Relaxed crystal structures

LiNiTiO4 (C2/c), relaxed in r2SCAN+U:
{"group": "C2/c", "cell": {"a": 8.181, "b": 7.994, "c": 5.951, "beta": 133.74}, "sites": [["Li", "4e", 0, 0.3803, 0.25], ["Ni", "4c", 0.25, 0.25, 0], ["Ti", "4a", 0, 0, 0], ["O", "8f", 0.0139, 0.2401, 0.9915], ["O", "8f", 0.2222, 0.0115, 0.9643]]}

CsNiAsO4 (R-3), relaxed in r2SCAN+U:
{"group": "R-3", "cell": {"a": 5.058, "c": 31.317}, "sites": [["Cs", "6c", 0, 0, 0.2105], ["Ni", "6c", 0, 0, 0.3343], ["As", "6c", 0, 0, 0.0545], ["O", "6c", 0, 0, 0.108], ["O", "18f", 0.0087, 0.3461, 0.6291]]}

LiNiTiO4 (Imma), relaxed in r2SCAN+U:
{"group": "Imma", "cell": {"a": 5.654, "b": 5.824, "c": 8.591}, "sites": [["Li", "4e", 0, 0.25, 0.6308], ["Ni", "4c", 0.25, 0.25, 0.25], ["Ti", "4a", 0, 0, 0], ["O", "8h", 0, 0.0329, 0.2336], ["O", "8i", 0.2268, 0.25, -0.0002]]}

LiNiSnO4 (Imma), relaxed in r2SCAN+U:
{"group": "Imma", "cell": {"a": 5.716, "b": 6.155, "c": 8.746}, "sites": [["Li", "4e", 0, 0.25, 0.6274], ["Ni", "4c", 0.25, 0.25, 0.25], ["Sn", "4a", 0, 0, 0], ["O", "8h", 0, 0.0419, 0.2386], ["O", "8i", 0.2372, 0.25, 0.0042]]}
